Relaxed surfaces of Sc2MgN (P63/mmc)

Miller indices refer to the conventional cell with roughly a = 3.2 Å, c = 15.3 Å. A slab's termination, or an adsorbate's site, needn't be the most stable one. Unless it was free, the lattice is the bulk crystal's, which may come from another functional.

A (0001) slab (2 Mg, 2 N and 4 Sc atoms, net moment 0.4 μB), relaxed in r2SCAN with the first 3 atoms held:
8
Lattice="3.2172 0 0 -1.6086 2.7862 0 0 0 28.0414" pbc="T T F"
N 0 0 11.428
Sc 1.609 0.929 12.635
Mg 0 1.857 15.406
Mg 1.609 0.929 7.507
Sc 0 1.857 10.191
Sc 1.609 0.929 18.143
N 0 0 19.365
Sc 0 1.857 20.56
